Relaxed structures from a DFT study of cyclo[CCHCHCHCH] adsorbed on Mo/Si-terminated tetragonal MoSi2(110)

They can include metastable forms and reference structures, such as a clean host or a free molecule. Learned potentials proposed many of the starting structures, and made any amorphous part.

A slab (C5H4Mo28Si56), relaxed in rev-vdW-DF2 with the first 42 atoms held:
93
Lattice="12.0174 0 0 -6.0044 10.4182 0 0 0 22.5" pbc="T T F"
Si 10.746 0.245 6
Mo 8.155 0.744 6
Si 5.564 1.243 6
Si 3.021 1.733 6
Mo 0.43 2.232 6
Si 9.857 2.732 6
Si 7.314 3.222 6
Mo 4.723 3.721 6
Si 2.132 4.22 6
Si -0.411 4.71 6
Mo -3.002 5.209 6
Si 6.424 5.708 6
Si 3.881 6.198 6
Mo 1.29 6.697 6
Si -1.301 7.197 6
Si -3.844 7.686 6
Mo 5.583 8.186 6
Si 2.992 8.685 6
Si 0.449 9.175 6
Mo -2.142 9.674 6
Si -4.733 10.173 6
Mo 0 0 8.274
Si 9.426 0.499 8.274
Si 6.884 0.989 8.274
Mo 4.293 1.488 8.274
Si 1.702 1.988 8.274
Si -0.841 2.477 8.274
Mo 8.585 2.977 8.274
Si 5.994 3.476 8.274
Si 3.451 3.966 8.274
Mo 0.86 4.465 8.274
Si -1.731 4.964 8.274
Si 7.744 5.454 8.274
Mo 5.153 5.953 8.274
Si 2.562 6.452 8.274
Si 0.019 6.942 8.274
Mo -2.572 7.441 8.274
Si 6.854 7.941 8.274
Si 4.312 8.431 8.274
Mo 1.721 8.93 8.274
Si -0.871 9.429 8.274
Si -3.413 9.919 8.274
Mo 8.164 0.739 10.502
Mo 0.438 2.233 10.523
Si 7.331 3.213 10.533
Si 2.112 4.229 10.546
Mo 9.009 5.208 10.52
Mo 1.285 6.703 10.506
Mo 5.587 8.192 10.509
Mo -2.14 9.669 10.514
Si 10.754 0.246 10.564
Si 5.569 1.226 10.568
Si 3.025 1.729 10.594
Si 9.87 2.727 10.564
Mo 4.717 3.728 10.607
Si -0.427 4.715 10.56
Si 6.427 5.718 10.592
Si 3.881 6.212 10.585
Si -1.306 7.196 10.566
Si -3.846 7.687 10.563
Si 3 8.684 10.556
Si 0.447 9.174 10.561
Si -4.725 10.175 10.563
Mo 0.012 0.001 12.715
Mo 8.599 2.948 12.698
Mo 0.819 4.49 12.704
Mo -2.582 7.437 12.717
Mo 1.729 8.925 12.703
Si 9.421 0.488 12.811
Si 6.951 0.944 12.793
Mo 4.326 1.443 12.751
Si -0.808 2.48 12.832
Si 6.097 3.409 12.793
Si -1.785 4.959 12.84
Mo 5.167 5.99 12.778
Si 2.497 6.48 12.803
Si 0.027 6.954 12.813
Si 6.833 7.94 12.804
Si 4.341 8.442 12.802
Si -0.891 9.424 12.816
Si -3.384 9.925 12.817
Si 1.689 1.997 12.86
Si 3.275 4.038 12.866
Si 7.765 5.435 12.855
C 4.349 4.295 14.368
C 5.194 3.092 14.569
H 4.638 2.105 14.745
C 4.87 5.324 15.19
H 4.401 6.286 15.404
C 6.177 3.452 15.596
C 5.984 4.774 15.93
H 6.937 2.783 15.998
H 6.592 5.342 16.634

A slab (C5H4Mo28Si56), relaxed in rev-vdW-DF2 with the first 42 atoms held:
93
Lattice="12.0174 0 0 -6.0044 10.4182 0 0 0 22.5" pbc="T T F"
Si 10.746 0.245 6
Mo 8.155 0.744 6
Si 5.564 1.243 6
Si 3.021 1.733 6
Mo 0.43 2.232 6
Si 9.857 2.732 6
Si 7.314 3.222 6
Mo 4.723 3.721 6
Si 2.132 4.22 6
Si -0.411 4.71 6
Mo -3.002 5.209 6
Si 6.424 5.708 6
Si 3.881 6.198 6
Mo 1.29 6.697 6
Si -1.301 7.197 6
Si -3.844 7.686 6
Mo 5.583 8.186 6
Si 2.992 8.685 6
Si 0.449 9.175 6
Mo -2.142 9.674 6
Si -4.733 10.173 6
Mo 0 0 8.274
Si 9.426 0.499 8.274
Si 6.884 0.989 8.274
Mo 4.293 1.488 8.274
Si 1.702 1.988 8.274
Si -0.841 2.477 8.274
Mo 8.585 2.977 8.274
Si 5.994 3.476 8.274
Si 3.451 3.966 8.274
Mo 0.86 4.465 8.274
Si -1.731 4.964 8.274
Si 7.744 5.454 8.274
Mo 5.153 5.953 8.274
Si 2.562 6.452 8.274
Si 0.019 6.942 8.274
Mo -2.572 7.441 8.274
Si 6.854 7.941 8.274
Si 4.312 8.431 8.274
Mo 1.721 8.93 8.274
Si -0.871 9.429 8.274
Si -3.413 9.919 8.274
Mo 8.163 0.742 10.506
Mo 0.433 2.236 10.518
Mo 4.721 3.723 10.5
Si 6.425 5.702 10.546
Mo 1.289 6.7 10.519
Mo 5.58 8.179 10.506
Si 0.463 9.172 10.523
Si 10.749 0.249 10.553
Si 5.57 1.256 10.555
Si 3.016 1.73 10.576
Si 9.862 2.729 10.567
Si 7.314 3.215 10.562
Si 2.136 4.217 10.56
Si -0.412 4.712 10.564
Mo -2.996 5.234 10.557
Si 3.876 6.193 10.557
Si -1.309 7.201 10.609
Si -3.827 7.698 10.586
Si 3.007 8.687 10.563
Mo -2.15 9.65 10.556
Si -4.727 10.177 10.583
Mo 4.304 1.511 12.695
Mo 8.59 2.974 12.708
Mo 0.856 4.478 12.701
Mo 5.169 5.939 12.687
Si 6.779 7.965 12.74
Mo 1.721 8.932 12.681
Si -0.776 9.551 12.697
Mo 6.005 10.404 12.697
Si 9.417 0.481 12.818
Si 6.934 1.007 12.832
Si -0.824 2.466 12.839
Si 5.964 3.468 12.812
Si 3.469 3.979 12.813
Si -1.733 4.909 12.845
Si 7.696 5.354 12.805
Si 2.569 6.453 12.829
Si 0.104 6.931 12.813
Si 1.666 2.041 12.862
Si 4.321 8.416 12.856
Mo -2.561 7.465 13.098
Si -3.492 10.173 13.204
C -3.086 9.023 14.662
C -1.722 8.625 14.939
C -3.884 7.865 14.998
H -0.86 9.291 15.007
H 7.044 7.832 15.06
C -3.034 6.778 15.341
C -1.691 7.242 15.295
H 8.664 5.783 15.642
H -0.807 6.669 15.57

A slab (C5H4Mo28Si56), relaxed in rev-vdW-DF2 with the first 42 atoms held:
93
Lattice="12.0174 0 0 -6.0044 10.4182 0 0 0 22.5" pbc="T T F"
Si 10.746 0.245 6
Mo 8.155 0.744 6
Si 5.564 1.243 6
Si 3.021 1.733 6
Mo 0.43 2.232 6
Si 9.857 2.732 6
Si 7.314 3.222 6
Mo 4.723 3.721 6
Si 2.132 4.22 6
Si -0.411 4.71 6
Mo -3.002 5.209 6
Si 6.424 5.708 6
Si 3.881 6.198 6
Mo 1.29 6.697 6
Si -1.301 7.197 6
Si -3.844 7.686 6
Mo 5.583 8.186 6
Si 2.992 8.685 6
Si 0.449 9.175 6
Mo -2.142 9.674 6
Si -4.733 10.173 6
Mo 0 0 8.274
Si 9.426 0.499 8.274
Si 6.884 0.989 8.274
Mo 4.293 1.488 8.274
Si 1.702 1.988 8.274
Si -0.841 2.477 8.274
Mo 8.585 2.977 8.274
Si 5.994 3.476 8.274
Si 3.451 3.966 8.274
Mo 0.86 4.465 8.274
Si -1.731 4.964 8.274
Si 7.744 5.454 8.274
Mo 5.153 5.953 8.274
Si 2.562 6.452 8.274
Si 0.019 6.942 8.274
Mo -2.572 7.441 8.274
Si 6.854 7.941 8.274
Si 4.312 8.431 8.274
Mo 1.721 8.93 8.274
Si -0.871 9.429 8.274
Si -3.413 9.919 8.274
Mo 8.159 0.744 10.509
Mo 0.423 2.239 10.499
Mo 4.718 3.714 10.539
Mo 9.012 5.194 10.497
Mo 1.291 6.696 10.503
Mo 5.59 8.192 10.507
Si 3.005 8.681 10.546
Si 10.742 0.248 10.559
Si 5.557 1.24 10.597
Si 3.027 1.732 10.59
Si 9.857 2.73 10.555
Si 7.305 3.219 10.561
Si 2.138 4.223 10.563
Si -0.419 4.711 10.552
Si 6.428 5.712 10.556
Si 3.881 6.207 10.556
Si -1.297 7.179 10.564
Si -3.846 7.679 10.565
Si 0.451 9.18 10.57
Mo -2.13 9.69 10.624
Si -4.723 10.182 10.569
Mo 0.005 0.037 12.691
Mo 8.574 2.958 12.696
Mo 0.857 4.468 12.695
Mo 5.151 5.983 12.7
Mo -2.592 7.339 12.686
Mo 1.755 8.927 12.681
Si 9.421 0.497 12.833
Si 6.929 0.972 12.816
Si 1.648 2.025 12.757
Si -0.843 2.487 12.81
Si 6.013 3.547 12.829
Si 3.46 4.035 12.835
Si -1.753 4.916 12.801
Si 7.748 5.422 12.797
Si 2.557 6.455 12.798
Si 0.054 6.889 12.823
Si 6.82 7.91 12.831
Si 4.333 8.462 12.802
Mo 4.312 1.634 12.976
Si -0.77 9.186 12.992
Si -3.552 9.749 12.994
C 3.385 0.071 14.414
C -1.224 9.954 14.721
C 5.488 0.86 14.913
C 3.24 1.388 14.984
H 6.534 0.934 15.226
H 2.311 1.91 15.224
C 4.546 1.882 15.272
H -1.147 9.232 15.562
H 4.782 2.83 15.753

A slab (C5H4Mo28Si56), relaxed in rev-vdW-DF2 with the first 42 atoms held:
93
Lattice="12.0174 0 0 -6.0044 10.4182 0 0 0 22.5" pbc="T T F"
Si 10.746 0.245 6
Mo 8.155 0.744 6
Si 5.564 1.243 6
Si 3.021 1.733 6
Mo 0.43 2.232 6
Si 9.857 2.732 6
Si 7.314 3.222 6
Mo 4.723 3.721 6
Si 2.132 4.22 6
Si -0.411 4.71 6
Mo -3.002 5.209 6
Si 6.424 5.708 6
Si 3.881 6.198 6
Mo 1.29 6.697 6
Si -1.301 7.197 6
Si -3.844 7.686 6
Mo 5.583 8.186 6
Si 2.992 8.685 6
Si 0.449 9.175 6
Mo -2.142 9.674 6
Si -4.733 10.173 6
Mo 0 0 8.274
Si 9.426 0.499 8.274
Si 6.884 0.989 8.274
Mo 4.293 1.488 8.274
Si 1.702 1.988 8.274
Si -0.841 2.477 8.274
Mo 8.585 2.977 8.274
Si 5.994 3.476 8.274
Si 3.451 3.966 8.274
Mo 0.86 4.465 8.274
Si -1.731 4.964 8.274
Si 7.744 5.454 8.274
Mo 5.153 5.953 8.274
Si 2.562 6.452 8.274
Si 0.019 6.942 8.274
Mo -2.572 7.441 8.274
Si 6.854 7.941 8.274
Si 4.312 8.431 8.274
Mo 1.721 8.93 8.274
Si -0.871 9.429 8.274
Si -3.413 9.919 8.274
Si 10.771 0.261 10.536
Mo 8.157 0.772 10.536
Mo 0.446 2.233 10.526
Mo 4.739 3.719 10.536
Si -0.394 4.688 10.537
Mo 9.001 5.184 10.538
Mo 1.289 6.695 10.505
Mo 5.579 8.185 10.505
Mo -2.14 9.673 10.502
Si 5.563 1.242 10.555
Si 3.018 1.732 10.563
Si 9.867 2.731 10.634
Si 7.324 3.22 10.605
Si 2.142 4.22 10.572
Si 6.42 5.711 10.561
Si 3.876 6.198 10.563
Si -1.296 7.2 10.558
Si -3.849 7.695 10.557
Si 2.993 8.678 10.555
Si 0.446 9.171 10.555
Si -4.726 10.171 10.564
Mo 12.01 0.005 12.7
Si 9.476 0.405 12.699
Mo 4.303 1.471 12.698
Mo 0.85 4.478 12.703
Si -1.653 5.039 12.697
Mo 5.15 5.964 12.706
Mo -2.583 7.43 12.694
Mo 1.721 8.939 12.694
Si 6.823 0.896 12.805
Si 7.711 5.559 12.807
Si 2.527 6.445 12.812
Si 0.052 6.958 12.832
Si 6.82 7.981 12.82
Si 4.328 8.408 12.826
Si -0.92 9.414 12.817
Si -3.382 9.925 12.815
Si 1.708 1.996 12.884
Si 5.94 3.485 12.853
Si 3.473 3.95 12.856
Mo 8.584 2.973 13.129
Si -0.62 2.44 13.319
C 10.17 2.672 14.753
C 9.133 1.706 15.02
C 9.56 3.951 15.018
H 9.262 0.624 15.057
H -1.941 4.911 15.054
C 7.913 2.376 15.327
C 8.179 3.776 15.326
H 6.967 1.907 15.591
H 7.471 4.56 15.588

A slab (C5H4Mo28Si56), relaxed in rev-vdW-DF2 with the first 42 atoms held:
93
Lattice="12.0174 0 0 -6.0044 10.4182 0 0 0 22.5" pbc="T T F"
Si 10.746 0.245 6
Mo 8.155 0.744 6
Si 5.564 1.243 6
Si 3.021 1.733 6
Mo 0.43 2.232 6
Si 9.857 2.732 6
Si 7.314 3.222 6
Mo 4.723 3.721 6
Si 2.132 4.22 6
Si -0.411 4.71 6
Mo -3.002 5.209 6
Si 6.424 5.708 6
Si 3.881 6.198 6
Mo 1.29 6.697 6
Si -1.301 7.197 6
Si -3.844 7.686 6
Mo 5.583 8.186 6
Si 2.992 8.685 6
Si 0.449 9.175 6
Mo -2.142 9.674 6
Si -4.733 10.173 6
Mo 0 0 8.274
Si 9.426 0.499 8.274
Si 6.884 0.989 8.274
Mo 4.293 1.488 8.274
Si 1.702 1.988 8.274
Si -0.841 2.477 8.274
Mo 8.585 2.977 8.274
Si 5.994 3.476 8.274
Si 3.451 3.966 8.274
Mo 0.86 4.465 8.274
Si -1.731 4.964 8.274
Si 7.744 5.454 8.274
Mo 5.153 5.953 8.274
Si 2.562 6.452 8.274
Si 0.019 6.942 8.274
Mo -2.572 7.441 8.274
Si 6.854 7.941 8.274
Si 4.312 8.431 8.274
Mo 1.721 8.93 8.274
Si -0.871 9.429 8.274
Si -3.413 9.919 8.274
Mo 8.156 0.751 10.502
Mo 0.427 2.238 10.529
Mo 4.716 3.717 10.507
Mo 9.009 5.21 10.527
Mo 1.292 6.692 10.546
Mo 5.592 8.187 10.507
Mo -2.14 9.664 10.534
Si 10.748 0.242 10.565
Si 5.562 1.245 10.567
Si 3.018 1.726 10.567
Si 9.853 2.73 10.561
Si 7.296 3.215 10.551
Si 2.135 4.215 10.581
Si -0.406 4.725 10.594
Si 6.423 5.707 10.556
Si 3.877 6.2 10.557
Si -1.296 7.181 10.602
Si -3.85 7.684 10.569
Si 3.009 8.695 10.553
Si 0.457 9.184 10.573
Si -4.729 10.174 10.567
Mo 0.011 0 12.719
Mo 4.279 1.482 12.72
Mo 8.539 2.963 12.697
Mo 5.146 5.95 12.693
Mo 1.789 8.975 12.707
Si 9.421 0.546 12.808
Si 6.899 0.963 12.805
Si 1.68 2.001 12.817
Si -0.841 2.443 12.84
Si 5.943 3.483 12.824
Si 3.473 3.959 12.821
Mo 0.835 4.425 12.789
Si -1.819 4.827 12.816
Si 7.686 5.422 12.805
Si 2.608 6.482 12.821
Mo -2.571 7.418 12.754
Si 6.829 7.927 12.84
Si 4.36 8.415 12.816
Si -3.395 9.884 12.829
Si 0.145 7.163 12.877
Si -0.901 9.455 12.863
C -0.147 5.984 14.28
C -1.621 5.869 14.517
H -2.218 6.848 14.699
C 0.516 5.098 15.171
H 1.571 5.116 15.441
C -1.762 4.902 15.612
C -0.51 4.443 15.954
H 9.308 4.596 16.052
H -0.307 3.695 16.72
